Relaxed structures from a DFT study of a free-standing 0.93 nm diameter [111] nanowire of Al3Sc (Pm-3m); 28 atoms per repeat

They can include metastable forms, forms that only their symmetry keeps from distorting, and reference structures, such as a clean host or a free molecule. Many lattices were held, and may come from another functional.

A wire (21 Al and 7 Sc atoms), relaxed in PBEsol:
28
Lattice="7.0782 0 0 0 20.2 0 0 -10.1 17.4937" pbc="T F F"
Sc 2.35 3.796 5.274
Al 7.011 5.34 5.33
Al 4.755 2.307 5.358
Sc 4.699 6.996 5.376
Al 2.283 6.263 6.645
Al 0.026 2.777 6.651
Al 4.676 4.591 6.738
Al 2.405 1.427 6.781
Al 7.011 7.865 6.787
Al 2.379 3.822 8.138
Al 4.676 7.019 8.14
Sc 2.35 8.685 8.096
Sc 4.763 2.064 8.179
Sc 7.039 5.354 8.221
Al 4.755 9.356 9.428
Al 2.36 1.4 9.476
Al 4.682 4.595 9.534
Al 2.379 6.192 9.506
Al 0.028 2.807 9.613
Al 0.026 8.002 9.668
Al 2.405 8.564 10.901
Al 4.73 2.226 10.983
Sc 2.343 3.754 10.992
Sc 4.763 7.035 11.049
Al 0.028 5.421 11.123
Al 0.002 2.974 12.343
Al 4.73 4.526 12.31
Al 2.36 6.244 12.272

A wire (21 Al and 7 Sc atoms, spin-polarized), relaxed in r2SCAN:
28
Lattice="7.0782 0 0 0 20.2 0 0 -10.1 17.4937" pbc="T F F"
Sc 2.354 3.794 5.244
Al 7.03 5.36 5.316
Al 4.74 2.28 5.361
Sc 4.709 7.01 5.353
Al 0.02 2.78 6.632
Al 2.302 6.263 6.647
Al 4.684 4.585 6.728
Al 2.396 1.428 6.78
Al 7.03 7.866 6.763
Al 2.389 3.82 8.139
Al 4.684 7.031 8.14
Sc 2.354 8.712 8.084
Sc 4.769 2.045 8.184
Sc 7.046 5.36 8.21
Al 2.337 1.4 9.461
Al 4.681 4.595 9.535
Al 2.389 6.191 9.509
Al 4.74 9.367 9.453
Al 0.02 2.821 9.647
Al 0.02 8.017 9.655
Al 2.396 8.564 10.901
Al 4.741 2.227 10.994
Sc 2.339 3.737 11.021
Al 0.02 5.385 11.127
Sc 4.769 7.04 11.068
Al 4.741 4.515 12.315
Al 2.337 6.256 12.265
Al 7.057 2.951 12.382
